Relaxed structures from a DFT study of these cases:
- tricarbonyl(trimethylenemethane)ruthenium adsorbed on a full inhibitor layer of acetylacetone (enol) (bound by Hacac → C5H7O2* + ½ H2; 3.3 per nm²) on bare Mo(110)
- the reaction Ru(tmm)(CO)3 → Ru(tmm)(CO)2* + CO* (Ru(tmm)(CO)3 = tricarbonyl(trimethylenemethane)ruthenium) at a full inhibitor layer of acetylacetone (enol) (bound by Hacac → C5H7O2* + ½ H2; 3.3 per nm²) on bare Mo(110)
- the reaction [C5H7O2]* + Ru(tmm)(CO)3 → [C5H7O2]Ru(tmm)(CO)2* + CO (Ru(tmm)(CO)3 = tricarbonyl(trimethylenemethane)ruthenium) at a full inhibitor layer of acetylacetone (enol) (bound by Hacac → C5H7O2* + ½ H2; 3.3 per nm²) on bare Mo(110)
- the reaction Ru(tmm)(CO)3 → C7H5O3Ru* + H* (by C-H scission; Ru(tmm)(CO)3 = tricarbonyl(trimethylenemethane)ruthenium) at a full inhibitor layer of acetylacetone (enol) (bound by Hacac → C5H7O2* + ½ H2; 3.3 per nm²) on bare Mo(110)
- tricarbonyl(trimethylenemethane)ruthenium adsorbed on a full inhibitor layer of acetylacetone (enol) (bound by Hacac → C5H7O2* + ½ H2; 3.3 per nm²), less one molecule per cell, on bare Mo(110)
- the reaction Ru(tmm)(CO)3 → Ru(tmm)(CO)2* + CO* (Ru(tmm)(CO)3 = tricarbonyl(trimethylenemethane)ruthenium) at a full inhibitor layer of acetylacetone (enol) (bound by Hacac → C5H7O2* + ½ H2; 3.3 per nm²), less one molecule per cell, on bare Mo(110)
- the reaction Ru(tmm)(CO)3 → C7H5O3Ru* + H* (by C-H scission; Ru(tmm)(CO)3 = tricarbonyl(trimethylenemethane)ruthenium) at a full inhibitor layer of acetylacetone (enol) (bound by Hacac → C5H7O2* + ½ H2; 3.3 per nm²), less one molecule per cell, on bare Mo(110)
- the reaction [C5H7O2]* + Ru(tmm)(CO)3 → [C5H7O2]Ru(tmm)(CO)2* + CO (Ru(tmm)(CO)3 = tricarbonyl(trimethylenemethane)ruthenium) at a full inhibitor layer of acetylacetone (enol) (bound by Hacac → C5H7O2* + ½ H2; 3.3 per nm²), less one molecule per cell, on bare Mo(110)

They can include metastable forms and reference structures, such as a clean host or a free molecule. Learned potentials proposed many of the starting structures, and made any amorphous part.

A slab (C27H34Mo88O11Ru), relaxed in r2SCAN+rVV10 with the first 44 atoms held:
161
Lattice="12.9631 0 0 -6.1003 11.8623 0 0 0 27.5" pbc="T T F"
Mo 6.482 0 6
Mo 9.15 0.539 6
Mo 11.819 1.078 6
Mo 1.525 1.618 6
Mo 4.194 2.157 6
Mo 6.863 2.696 6
Mo 9.532 3.235 6
Mo -0.762 3.774 6
Mo 1.906 4.314 6
Mo 4.575 4.853 6
Mo 7.244 5.392 6
Mo -3.05 5.931 6
Mo -0.381 6.47 6
Mo 2.288 7.01 6
Mo 4.957 7.549 6
Mo 7.625 8.088 6
Mo -2.669 8.627 6
Mo 0 9.166 6
Mo 2.669 9.706 6
Mo 5.338 10.245 6
Mo -4.957 10.784 6
Mo -2.288 11.323 6
Mo 0 0 8.223
Mo 2.669 0.539 8.223
Mo 5.338 1.078 8.223
Mo 8.007 1.618 8.223
Mo 10.676 2.157 8.223
Mo 0.381 2.696 8.223
Mo 3.05 3.235 8.223
Mo 5.719 3.774 8.223
Mo 8.388 4.314 8.223
Mo -1.906 4.853 8.223
Mo 0.763 5.392 8.223
Mo 3.431 5.931 8.223
Mo 6.1 6.47 8.223
Mo 8.769 7.01 8.223
Mo -1.525 7.549 8.223
Mo 1.144 8.088 8.223
Mo 3.813 8.627 8.223
Mo 6.482 9.166 8.223
Mo -3.813 9.706 8.223
Mo -1.144 10.245 8.223
Mo 1.525 10.784 8.223
Mo 4.194 11.323 8.223
Mo 9.132 0.509 10.431
Mo 11.812 1.051 10.423
Mo 6.846 2.677 10.39
Mo 9.525 3.272 10.415
Mo 1.877 4.351 10.404
Mo 7.652 8.069 10.405
Mo -2.666 8.618 10.403
Mo -2.282 11.337 10.409
Mo 1.544 1.615 10.451
Mo 4.198 2.159 10.503
Mo -0.745 3.783 10.459
Mo 4.578 4.857 10.529
Mo 7.248 5.379 10.458
Mo -3.018 5.951 10.499
Mo -0.376 6.496 10.549
Mo 2.294 6.991 10.458
Mo 4.99 7.539 10.464
Mo -0.007 9.187 10.472
Mo 2.677 9.717 10.466
Mo 5.356 10.239 10.456
Mo -4.957 10.793 10.484
Mo 0.378 11.854 10.456
Mo 10.647 2.048 12.527
Mo 3.815 8.653 12.546
Mo -3.787 9.746 12.543
Mo 0.029 0.042 12.601
Mo 5.254 1.138 12.605
Mo 8.016 1.655 12.555
Mo 0.381 2.77 12.568
Mo 2.884 3.263 12.636
Mo 8.331 4.278 12.581
Mo 8.845 6.934 12.62
Mo -1.156 10.233 12.594
Mo 2.594 0.561 12.713
Mo 3.451 5.886 12.676
Mo 6.154 6.551 12.668
Mo 1.233 8.154 12.7
Mo 6.597 9.034 12.715
Mo 4.168 11.362 12.707
Mo 5.844 3.754 12.755
Mo -1.724 4.772 12.808
Mo 0.724 5.472 12.823
Mo -1.556 7.678 12.82
Mo 1.557 10.875 12.771
O 5.874 10.75 14.027
O -1.394 2.97 14.122
O 9.528 5.324 14.053
C -0.009 9.184 14.135
O 5.084 2.401 14.278
O 4.903 6.339 14.254
O 0.018 10.551 14.304
O 1.446 0.246 14.393
O 2.822 11.55 14.416
C 3.756 4.335 14.492
C 5.132 4.962 14.534
C -4.983 9.705 14.522
C 10.769 1.904 14.636
C 9.322 2.111 14.571
C 3.788 2.87 14.627
C 2.692 8.26 14.553
C -4.059 10.863 14.559
C 8.41 0.972 14.681
C -3.076 6.549 14.679
O 3.836 8.694 14.675
C -0.733 5.557 14.799
O 0.627 5.981 14.765
C -1.65 6.729 14.805
C 6.533 9.747 14.754
H 8.922 3.032 15.002
H 3.027 4.828 15.149
H 8.386 8.883 15.092
Ru 1.094 7.999 15.449
H -2.166 11.432 15.481
H 12.452 0.946 15.56
H 7.961 6.958 15.617
H -1.403 7.48 15.561
C -3.014 10.767 15.648
H 6.586 0.36 15.673
H -2.606 9.755 15.665
C 7.431 1.028 15.819
C 11.401 1.16 15.762
H 6.879 5.188 15.792
H 10.87 0.225 15.938
H 3.151 1.25 15.921
H 7.051 2.043 15.919
C 3.225 2.328 15.908
C 5.859 4.81 15.853
C 9.016 6.848 15.874
H -0.2 3.817 15.993
C -0.88 4.667 16.023
H 2.221 2.731 16.053
H 5.903 3.764 16.149
H -1.901 4.301 16.14
C 6.025 9.435 16.131
H 4.989 9.737 16.239
H 6.078 8.362 16.329
H -3.602 7.746 16.385
H 5.32 5.371 16.628
H 9.113 6.014 16.581
H -3.449 10.989 16.631
H 11.335 1.767 16.673
H 3.851 2.651 16.75
C 1.65 9.633 16.743
H 2.697 9.904 16.67
H 0.952 10.458 16.718
H 7.942 0.755 16.751
H -0.629 5.278 16.898
H 6.632 9.96 16.877
C 2.148 7.346 17.332
H 3.217 7.521 17.275
C -0.122 8.194 17.422
H -0.81 9.033 17.407
C 1.271 8.458 17.478
H 1.832 6.37 17.685
H -0.503 7.254 17.804
C 5.249 0.018 18.241
O 5.852 0.749 18.849

A slab (C26H34Mo88O10Ru), relaxed in r2SCAN+rVV10 with the first 44 atoms held:
159
Lattice="12.9631 0 0 -6.1003 11.8623 0 0 0 27.5" pbc="T T F"
Mo 6.482 0 6
Mo 9.15 0.539 6
Mo 11.819 1.078 6
Mo 1.525 1.618 6
Mo 4.194 2.157 6
Mo 6.863 2.696 6
Mo 9.532 3.235 6
Mo -0.762 3.774 6
Mo 1.906 4.314 6
Mo 4.575 4.853 6
Mo 7.244 5.392 6
Mo -3.05 5.931 6
Mo -0.381 6.47 6
Mo 2.288 7.01 6
Mo 4.957 7.549 6
Mo 7.625 8.088 6
Mo -2.669 8.627 6
Mo 0 9.166 6
Mo 2.669 9.706 6
Mo 5.338 10.245 6
Mo -4.957 10.784 6
Mo -2.288 11.323 6
Mo 0 0 8.223
Mo 2.669 0.539 8.223
Mo 5.338 1.078 8.223
Mo 8.007 1.618 8.223
Mo 10.676 2.157 8.223
Mo 0.381 2.696 8.223
Mo 3.05 3.235 8.223
Mo 5.719 3.774 8.223
Mo 8.388 4.314 8.223
Mo -1.906 4.853 8.223
Mo 0.763 5.392 8.223
Mo 3.431 5.931 8.223
Mo 6.1 6.47 8.223
Mo 8.769 7.01 8.223
Mo -1.525 7.549 8.223
Mo 1.144 8.088 8.223
Mo 3.813 8.627 8.223
Mo 6.482 9.166 8.223
Mo -3.813 9.706 8.223
Mo -1.144 10.245 8.223
Mo 1.525 10.784 8.223
Mo 4.194 11.323 8.223
Mo 9.132 0.509 10.43
Mo 11.812 1.051 10.423
Mo 6.846 2.677 10.391
Mo 9.524 3.271 10.415
Mo 1.877 4.351 10.403
Mo 7.652 8.068 10.405
Mo -2.666 8.618 10.403
Mo -2.282 11.337 10.408
Mo 1.543 1.616 10.452
Mo 4.198 2.159 10.503
Mo -0.745 3.783 10.46
Mo 4.578 4.857 10.529
Mo 7.248 5.379 10.458
Mo -3.018 5.95 10.499
Mo -0.377 6.496 10.549
Mo 2.294 6.992 10.459
Mo 4.991 7.539 10.465
Mo -0.008 9.187 10.472
Mo 2.677 9.718 10.466
Mo 5.356 10.24 10.456
Mo -4.957 10.793 10.484
Mo 0.378 11.853 10.456
Mo 10.646 2.047 12.527
Mo 3.817 8.655 12.543
Mo -3.787 9.747 12.544
Mo 0.029 0.04 12.601
Mo 5.254 1.138 12.604
Mo 8.016 1.656 12.556
Mo 0.381 2.77 12.568
Mo 2.883 3.264 12.636
Mo 8.331 4.277 12.581
Mo 8.846 6.933 12.622
Mo -1.157 10.231 12.594
Mo 2.594 0.56 12.711
Mo 3.449 5.888 12.675
Mo 6.154 6.552 12.669
Mo 1.231 8.154 12.699
Mo 6.6 9.033 12.716
Mo 4.167 11.363 12.708
Mo 5.843 3.755 12.752
Mo -1.726 4.771 12.809
Mo 0.725 5.471 12.823
Mo -1.555 7.676 12.822
Mo 1.554 10.875 12.772
O 5.876 10.746 14.028
O -1.397 2.968 14.122
O 9.525 5.323 14.053
C -0.015 9.178 14.137
O 5.074 2.404 14.274
O 4.901 6.344 14.253
O 0.018 10.544 14.304
O 1.448 0.245 14.393
O 2.821 11.548 14.416
C 3.755 4.341 14.492
C 5.131 4.967 14.531
C 2.687 8.271 14.541
C -4.981 9.705 14.526
C 10.767 1.901 14.636
C 9.32 2.108 14.575
C 3.782 2.877 14.628
C -4.057 10.863 14.561
C 8.409 0.969 14.685
C -3.078 6.548 14.682
O 3.832 8.701 14.672
C -0.737 5.553 14.801
O 0.625 5.972 14.768
C -1.652 6.727 14.807
C 6.536 9.744 14.756
H 8.92 3.029 15.008
H 3.026 4.838 15.148
H 8.389 8.883 15.096
Ru 1.095 7.99 15.444
H -2.168 11.441 15.484
H 12.452 0.944 15.557
H 7.96 6.959 15.622
H -1.405 7.476 15.565
H 6.582 0.353 15.67
H -2.6 9.759 15.667
C -3.011 10.77 15.652
C 7.423 1.025 15.818
C 11.401 1.157 15.761
C 5.86 4.814 15.849
H 6.878 5.197 15.787
H 10.871 0.222 15.938
H 3.082 1.262 15.896
H 7.04 2.039 15.91
C 3.214 2.334 15.905
C 9.015 6.845 15.877
H -0.209 3.81 15.993
C -0.888 4.662 16.023
H 2.235 2.785 16.076
H 5.908 3.767 16.141
H -1.909 4.297 16.137
C 6.022 9.421 16.128
H 4.994 9.748 16.241
H 6.047 8.345 16.308
H -3.601 7.742 16.391
H 5.32 5.37 16.627
H 9.11 6.01 16.583
H -3.453 10.989 16.634
H 11.337 1.764 16.672
H 3.87 2.603 16.744
C 1.649 9.621 16.749
H 2.689 9.91 16.659
H 7.929 0.758 16.755
H 0.938 10.435 16.756
H -0.638 5.27 16.9
H 6.641 9.919 16.882
H 3.26 7.524 17.222
C 2.196 7.333 17.3
C -0.085 8.142 17.437
C 1.305 8.429 17.474
H -0.787 8.969 17.45
H 1.901 6.348 17.646
H -0.445 7.192 17.814

A slab (C27H34Mo88O11Ru), relaxed in r2SCAN+rVV10 with the first 44 atoms held:
161
Lattice="12.9631 0 0 -6.1003 11.8623 0 0 0 27.5" pbc="T T F"
Mo 6.482 0 6
Mo 9.15 0.539 6
Mo 11.819 1.078 6
Mo 1.525 1.618 6
Mo 4.194 2.157 6
Mo 6.863 2.696 6
Mo 9.532 3.235 6
Mo -0.762 3.774 6
Mo 1.906 4.314 6
Mo 4.575 4.853 6
Mo 7.244 5.392 6
Mo -3.05 5.931 6
Mo -0.381 6.47 6
Mo 2.288 7.01 6
Mo 4.957 7.549 6
Mo 7.625 8.088 6
Mo -2.669 8.627 6
Mo 0 9.166 6
Mo 2.669 9.706 6
Mo 5.338 10.245 6
Mo -4.957 10.784 6
Mo -2.288 11.323 6
Mo 0 0 8.223
Mo 2.669 0.539 8.223
Mo 5.338 1.078 8.223
Mo 8.007 1.618 8.223
Mo 10.676 2.157 8.223
Mo 0.381 2.696 8.223
Mo 3.05 3.235 8.223
Mo 5.719 3.774 8.223
Mo 8.388 4.314 8.223
Mo -1.906 4.853 8.223
Mo 0.763 5.392 8.223
Mo 3.431 5.931 8.223
Mo 6.1 6.47 8.223
Mo 8.769 7.01 8.223
Mo -1.525 7.549 8.223
Mo 1.144 8.088 8.223
Mo 3.813 8.627 8.223
Mo 6.482 9.166 8.223
Mo -3.813 9.706 8.223
Mo -1.144 10.245 8.223
Mo 1.525 10.784 8.223
Mo 4.194 11.323 8.223
Mo 6.473 0.021 10.447
Mo 9.144 0.507 10.446
Mo 11.818 1.04 10.426
Mo 6.878 2.704 10.419
Mo -0.746 3.752 10.436
Mo 1.894 4.324 10.402
Mo 7.272 5.387 10.435
Mo 4.975 7.534 10.439
Mo 7.627 8.063 10.412
Mo -2.668 8.634 10.398
Mo 1.553 1.603 10.461
Mo 4.207 2.172 10.495
Mo 9.536 3.258 10.453
Mo 4.589 4.856 10.482
Mo -3.042 5.931 10.461
Mo -0.366 6.468 10.471
Mo 2.269 6.999 10.467
Mo 0.019 9.18 10.507
Mo 2.666 9.695 10.51
Mo 5.339 10.246 10.465
Mo -4.966 10.784 10.495
Mo -2.28 11.353 10.461
Mo 10.734 2.068 12.542
Mo -1.629 7.595 12.501
Mo 3.741 8.598 12.527
Mo 0.425 2.718 12.574
Mo 8.406 4.335 12.628
Mo 3.453 5.869 12.601
Mo 8.746 6.956 12.603
Mo 6.491 9.06 12.645
Mo -3.859 9.671 12.576
Mo 0.059 0.029 12.664
Mo 2.608 0.538 12.726
Mo 5.348 1.227 12.673
Mo 8.105 1.731 12.66
Mo 2.928 3.229 12.653
Mo 5.873 3.813 12.685
Mo -1.722 4.81 12.747
Mo 0.667 5.451 12.685
Mo 6.114 6.475 12.699
Mo -1.202 10.223 12.685
Mo 1.416 10.992 12.737
Mo 4.163 11.253 12.822
Mo 1.03 8.094 13
H 2.635 7.325 13.497
O -1.271 3.076 14.107
O 9.694 5.48 14.114
C 2.167 9.521 14.073
O 5.86 10.741 14.068
O 8.732 0.281 14.235
O 4.75 6.534 14.222
C -0.851 8.742 14.222
C -0.175 11.44 14.156
O -1.461 11.81 14.221
O 5.291 2.6 14.3
O 3.476 9.681 14.326
O 1.418 0.038 14.38
C 3.783 4.4 14.477
C 5.086 5.189 14.521
O 0.727 6.417 14.482
C 7.822 9.488 14.534
C 9.433 2.505 14.576
C 3.97 2.953 14.641
O -1.715 7.918 14.636
C -4.197 10.611 14.646
C 10.829 2.111 14.658
C 6.361 9.568 14.697
C 8.4 1.517 14.774
C -0.238 5.4 14.789
H 9.151 3.489 14.953
H 1.253 3.806 15.037
H 8.198 8.622 15.077
H 3.041 4.824 15.162
Ru 0.551 9.844 15.228
C -2.765 5.627 15.399
H 12.413 1.006 15.584
C 0.533 4.371 15.633
C -1.45 5.691 15.636
H 6.578 1.081 15.843
C 11.38 1.301 15.782
H 10.783 0.398 15.927
H 3.708 1.24 15.899
C 3.509 2.305 15.917
C 5.772 5.153 15.863
H 6.609 5.847 15.866
H 4.732 8.756 15.857
C -3.401 10.535 15.919
C 7.512 1.617 15.963
C 5.742 9.131 15.985
H -2.958 9.544 16.022
H -2.603 11.263 15.951
H 2.443 2.452 16.083
H 7.29 2.67 16.125
H -0.134 3.661 16.115
H 6.126 4.154 16.103
H 8.556 6.727 16.186
H 1.075 4.929 16.406
C 9.168 5.855 16.445
H 6.358 8.339 16.412
H 8.488 5.004 16.54
H 5.06 5.469 16.637
H 11.35 1.882 16.713
H -1.191 5.852 16.682
C 0.31 8.481 16.699
H 5.726 9.965 16.698
H 4.055 2.742 16.763
H 2.777 9.362 16.837
H -4.075 10.712 16.768
H 8.033 1.252 16.856
H -0.648 8.01 16.915
C 2.011 10.119 16.909
H 2.337 11.144 17.03
C -0.323 10.711 17.225
C 0.702 9.728 17.302
H 9.636 6.037 17.411
H -1.34 10.398 17.406
H -0.098 11.76 17.383

A slab (C27H34Mo88O11Ru), relaxed in r2SCAN+rVV10 with the first 44 atoms held:
161
Lattice="12.9631 0 0 -6.1003 11.8623 0 0 0 27.5" pbc="T T F"
Mo 6.482 0 6
Mo 9.15 0.539 6
Mo 11.819 1.078 6
Mo 1.525 1.618 6
Mo 4.194 2.157 6
Mo 6.863 2.696 6
Mo 9.532 3.235 6
Mo -0.762 3.774 6
Mo 1.906 4.314 6
Mo 4.575 4.853 6
Mo 7.244 5.392 6
Mo -3.05 5.931 6
Mo -0.381 6.47 6
Mo 2.288 7.01 6
Mo 4.957 7.549 6
Mo 7.625 8.088 6
Mo -2.669 8.627 6
Mo 0 9.166 6
Mo 2.669 9.706 6
Mo 5.338 10.245 6
Mo -4.957 10.784 6
Mo -2.288 11.323 6
Mo 0 0 8.223
Mo 2.669 0.539 8.223
Mo 5.338 1.078 8.223
Mo 8.007 1.618 8.223
Mo 10.676 2.157 8.223
Mo 0.381 2.696 8.223
Mo 3.05 3.235 8.223
Mo 5.719 3.774 8.223
Mo 8.388 4.314 8.223
Mo -1.906 4.853 8.223
Mo 0.763 5.392 8.223
Mo 3.431 5.931 8.223
Mo 6.1 6.47 8.223
Mo 8.769 7.01 8.223
Mo -1.525 7.549 8.223
Mo 1.144 8.088 8.223
Mo 3.813 8.627 8.223
Mo 6.482 9.166 8.223
Mo -3.813 9.706 8.223
Mo -1.144 10.245 8.223
Mo 1.525 10.784 8.223
Mo 4.194 11.323 8.223
Mo 6.474 0.021 10.447
Mo 9.144 0.507 10.446
Mo 11.818 1.04 10.427
Mo 6.879 2.704 10.419
Mo -0.746 3.753 10.435
Mo 1.895 4.324 10.402
Mo 7.272 5.387 10.435
Mo 4.975 7.534 10.439
Mo 7.628 8.063 10.412
Mo -2.667 8.634 10.398
Mo 1.553 1.603 10.461
Mo 4.207 2.172 10.495
Mo 9.536 3.258 10.452
Mo 4.59 4.856 10.482
Mo -3.041 5.931 10.461
Mo -0.366 6.468 10.471
Mo 2.268 6.999 10.467
Mo 0.019 9.181 10.508
Mo 2.666 9.696 10.51
Mo 5.339 10.246 10.464
Mo -4.966 10.784 10.494
Mo -2.279 11.353 10.46
Mo 10.734 2.068 12.542
Mo -1.627 7.595 12.502
Mo 3.741 8.6 12.527
Mo 0.425 2.718 12.574
Mo 8.405 4.336 12.627
Mo 3.454 5.869 12.602
Mo 8.747 6.957 12.603
Mo 6.491 9.061 12.646
Mo -3.859 9.672 12.576
Mo 0.06 0.029 12.664
Mo 2.608 0.538 12.725
Mo 5.347 1.226 12.673
Mo 8.106 1.732 12.661
Mo 2.929 3.23 12.653
Mo 5.873 3.813 12.685
Mo -1.723 4.811 12.746
Mo 0.667 5.45 12.684
Mo 6.114 6.475 12.7
Mo -1.202 10.224 12.685
Mo 1.417 10.991 12.738
Mo 4.164 11.254 12.822
Mo 1.032 8.093 12.995
H 2.635 7.323 13.497
O -1.27 3.075 14.107
O 9.693 5.478 14.114
C 2.169 9.521 14.07
O 5.861 10.741 14.067
O 8.732 0.281 14.235
O 4.75 6.534 14.223
C -0.858 8.746 14.223
C -0.173 11.438 14.158
O -1.458 11.81 14.224
O 5.291 2.6 14.299
O 3.478 9.682 14.326
O 1.417 0.04 14.38
C 3.784 4.401 14.477
C 5.087 5.19 14.521
O 0.727 6.418 14.481
C 7.824 9.489 14.533
C 9.435 2.503 14.579
C 3.971 2.954 14.64
O -1.716 7.918 14.639
C -4.197 10.614 14.646
C 10.831 2.108 14.658
C 6.363 9.568 14.697
C 8.401 1.516 14.776
C -0.238 5.401 14.787
H 9.154 3.487 14.955
H 1.254 3.808 15.037
H 8.201 8.624 15.077
H 3.043 4.825 15.161
Ru 0.552 9.842 15.227
C -2.766 5.625 15.399
H 12.416 1.005 15.584
C 0.534 4.373 15.632
C -1.45 5.69 15.635
H 6.576 1.084 15.84
C 11.383 1.299 15.782
H 10.787 0.396 15.927
H 3.706 1.24 15.898
C 3.509 2.306 15.916
C 5.773 5.154 15.863
H 6.608 5.85 15.866
H 4.731 8.773 15.864
C -3.401 10.538 15.919
C 7.512 1.616 15.963
C 5.747 9.133 15.987
H -2.959 9.547 16.022
H -2.603 11.265 15.951
H 2.444 2.455 16.083
H 7.294 2.67 16.128
H -0.133 3.662 16.115
H 6.131 4.155 16.101
H 8.56 6.728 16.19
H 1.076 4.931 16.405
C 9.168 5.853 16.445
H 6.354 8.329 16.405
H 8.485 5.004 16.536
H 5.061 5.466 16.637
H 11.353 1.88 16.713
H -1.191 5.853 16.68
C 0.309 8.477 16.698
H 5.749 9.963 16.705
H 4.057 2.742 16.763
H 2.776 9.354 16.834
H -4.076 10.716 16.768
H 8.03 1.246 16.856
H -0.652 8.012 16.913
C 2.012 10.113 16.908
H 2.341 11.137 17.03
C -0.322 10.708 17.221
C 0.702 9.724 17.3
H 9.637 6.029 17.412
H -1.339 10.396 17.403
H -0.097 11.758 17.376

A slab (C27H34Mo88O11Ru, net moment 0.9 μB), relaxed in r2SCAN+rVV10 with the first 44 atoms held:
161
Lattice="12.9631 0 0 -6.1003 11.8623 0 0 0 27.5" pbc="T T F"
Mo 6.482 0 6
Mo 9.15 0.539 6
Mo 11.819 1.078 6
Mo 1.525 1.618 6
Mo 4.194 2.157 6
Mo 6.863 2.696 6
Mo 9.532 3.235 6
Mo -0.762 3.774 6
Mo 1.906 4.314 6
Mo 4.575 4.853 6
Mo 7.244 5.392 6
Mo -3.05 5.931 6
Mo -0.381 6.47 6
Mo 2.288 7.01 6
Mo 4.957 7.549 6
Mo 7.625 8.088 6
Mo -2.669 8.627 6
Mo 0 9.166 6
Mo 2.669 9.706 6
Mo 5.338 10.245 6
Mo -4.957 10.784 6
Mo -2.288 11.323 6
Mo 0 0 8.223
Mo 2.669 0.539 8.223
Mo 5.338 1.078 8.223
Mo 8.007 1.618 8.223
Mo 10.676 2.157 8.223
Mo 0.381 2.696 8.223
Mo 3.05 3.235 8.223
Mo 5.719 3.774 8.223
Mo 8.388 4.314 8.223
Mo -1.906 4.853 8.223
Mo 0.763 5.392 8.223
Mo 3.431 5.931 8.223
Mo 6.1 6.47 8.223
Mo 8.769 7.01 8.223
Mo -1.525 7.549 8.223
Mo 1.144 8.088 8.223
Mo 3.813 8.627 8.223
Mo 6.482 9.166 8.223
Mo -3.813 9.706 8.223
Mo -1.144 10.245 8.223
Mo 1.525 10.784 8.223
Mo 4.194 11.323 8.223
Mo 6.471 0.024 10.446
Mo 9.143 0.507 10.443
Mo 11.818 1.039 10.425
Mo 6.877 2.705 10.419
Mo -0.748 3.752 10.437
Mo 1.893 4.324 10.402
Mo 7.273 5.388 10.434
Mo 4.977 7.533 10.437
Mo 7.63 8.064 10.413
Mo -2.666 8.634 10.403
Mo 1.552 1.603 10.461
Mo 4.202 2.173 10.493
Mo 9.535 3.258 10.453
Mo 4.591 4.856 10.478
Mo -3.042 5.931 10.461
Mo -0.367 6.467 10.476
Mo 2.266 6.998 10.463
Mo 0.02 9.18 10.513
Mo 2.664 9.695 10.506
Mo 5.339 10.247 10.467
Mo -4.963 10.785 10.495
Mo -2.278 11.354 10.461
Mo 10.728 2.059 12.544
Mo -1.63 7.588 12.513
Mo 3.745 8.588 12.518
Mo 0.423 2.711 12.573
Mo 8.401 4.339 12.626
Mo 3.449 5.871 12.598
Mo 8.745 6.957 12.602
Mo 6.499 9.059 12.644
Mo -3.855 9.68 12.578
Mo 0.061 0.028 12.663
Mo 2.61 0.535 12.735
Mo 5.337 1.237 12.67
Mo 8.104 1.733 12.66
Mo 2.923 3.232 12.654
Mo 5.868 3.819 12.683
Mo 0.663 5.446 12.688
Mo 6.112 6.472 12.702
Mo -1.19 10.204 12.692
Mo 1.407 11.008 12.743
Mo -1.721 4.8 12.75
Mo 4.167 11.249 12.812
Mo 1.038 8.086 12.988
H 2.624 7.31 13.507
C 2.204 9.536 14.02
O -1.283 3.065 14.11
O 9.686 5.475 14.112
O 5.862 10.743 14.066
C -0.207 11.473 14.149
O 8.716 0.286 14.242
O 4.74 6.549 14.217
C -0.881 8.741 14.244
O -1.493 11.839 14.222
O 5.28 2.612 14.298
O 3.503 9.685 14.312
O 1.409 0.053 14.388
C 3.773 4.414 14.477
C 5.075 5.206 14.524
O 0.712 6.395 14.492
C 7.826 9.497 14.529
C 9.417 2.507 14.58
C 3.961 2.966 14.643
C -4.202 10.629 14.65
C 10.811 2.105 14.661
O -1.714 7.901 14.674
C 6.364 9.569 14.693
C 8.382 1.521 14.777
C -0.252 5.371 14.793
H 9.138 3.491 14.956
H 1.244 3.78 15.029
H 8.206 8.633 15.072
Ru 0.543 9.86 15.139
H 3.03 4.836 15.16
C -2.781 5.603 15.399
H 12.39 0.997 15.591
C 0.526 4.341 15.63
C -1.466 5.65 15.643
C 11.357 1.293 15.787
H 10.757 0.393 15.929
H 6.604 1.011 15.895
H 3.7 1.254 15.905
C 3.505 2.321 15.923
C 5.747 5.182 15.874
H 6.583 5.878 15.881
H 4.749 8.732 15.858
C -3.415 10.547 15.928
C 7.484 1.642 15.96
H 7.162 2.678 16.027
C 5.749 9.132 15.985
H -3.005 9.544 16.038
H -2.594 11.25 15.965
H 2.441 2.47 16.095
H -0.137 3.628 16.114
H 6.1 4.187 16.131
H 8.551 6.711 16.19
H 1.074 4.894 16.403
C 9.149 5.828 16.442
H 6.381 8.357 16.421
H 8.458 4.985 16.518
H 5.025 5.505 16.636
C 0.594 8.379 16.641
H 11.326 1.874 16.718
H -1.22 5.778 16.698
H 2.882 9.66 16.712
H 5.714 9.972 16.689
H 4.057 2.757 16.766
H -0.197 7.668 16.839
C 2.001 10.275 16.831
H -4.091 10.748 16.77
H 8.037 1.411 16.879
H 2.155 11.328 17.014
C 0.781 9.666 17.219
C -0.399 10.465 17.152
H -1.348 9.988 17.347
H 9.611 5.99 17.414
H -0.338 11.529 17.36
